Relaxed point defects in Y6Hg3Ag4O14 (P63/m)

Each is one defect in a periodic cell, named by the atoms that it adds and removes. Nearby atoms may have rearranged, and its site needn't be the most stable one. Unless it was free, the lattice is the bulk crystal's, which may come from another functional.

Ca in place of one Y atom (Ag8CaHg6O28Y11, charge +1, atomic moments summing to 1.8 μB), relaxed in r2SCAN:
54
Lattice="-4.6434 -8.0426 0 -9.2868 0 0 0 0 -12.5762" pbc="T T T"
Y -2.668 -2.281 -12.551
Y -5.335 -4.6 -12.545
Ca -5.99 -1.132 -12.53
O -7.322 -5.015 -11.485
O -10.601 -3.825 -11.483
O -4.599 -2.748 -11.454
O -9.938 -7.119 -11.444
O -3.9 -5.894 -11.414
O -7.849 -1.777 -11.375
O -2.278 -0.412 -11.406
Ag -9.882 -7.017 -9.426
Hg -3.899 -5.891 -9.443
Ag -7.368 -5.034 -9.439
Ag -10.618 -3.951 -9.441
Ag -4.601 -2.745 -9.427
Hg -7.827 -1.766 -9.422
Hg -2.249 -0.398 -9.442
O -3.872 -5.849 -7.465
O -2.27 -0.424 -7.467
O -9.965 -7.233 -7.386
O -7.305 -5.02 -7.381
O -10.581 -3.84 -7.389
O -4.639 -2.685 -7.373
O -7.767 -1.755 -7.449
Y -7.943 -6.905 -6.261
Y -11.293 -5.748 -6.256
Y -5.317 -4.612 -6.315
Y -8.612 -3.436 -6.272
Y -2.636 -2.293 -6.328
Y -5.972 -1.142 -6.31
O -9.283 -5.36 -5.203
O -3.355 -4.203 -5.19
O -6.624 -3.034 -5.197
O -3.951 -0.799 -5.202
O -11.641 -7.618 -5.116
O -6.147 -6.289 -5.113
O -10.054 -2.196 -5.122
Hg -11.67 -7.632 -3.138
Hg -6.119 -6.32 -3.137
Ag -9.265 -5.332 -3.149
Ag -3.391 -4.07 -3.145
Ag -6.603 -3.112 -3.141
Hg -10.052 -2.163 -3.145
Ag -3.966 -0.872 -3.149
O -11.691 -7.574 -1.184
O -6.138 -6.308 -1.171
O -10.068 -2.188 -1.177
O -9.299 -5.354 -1.107
O -3.37 -4.198 -1.11
O -6.651 -3.116 -1.114
O -3.897 -0.779 -1.127
Y -7.965 -6.909 -0.047
Y -11.307 -5.75 -0.028
Y -8.616 -3.42 -0.026
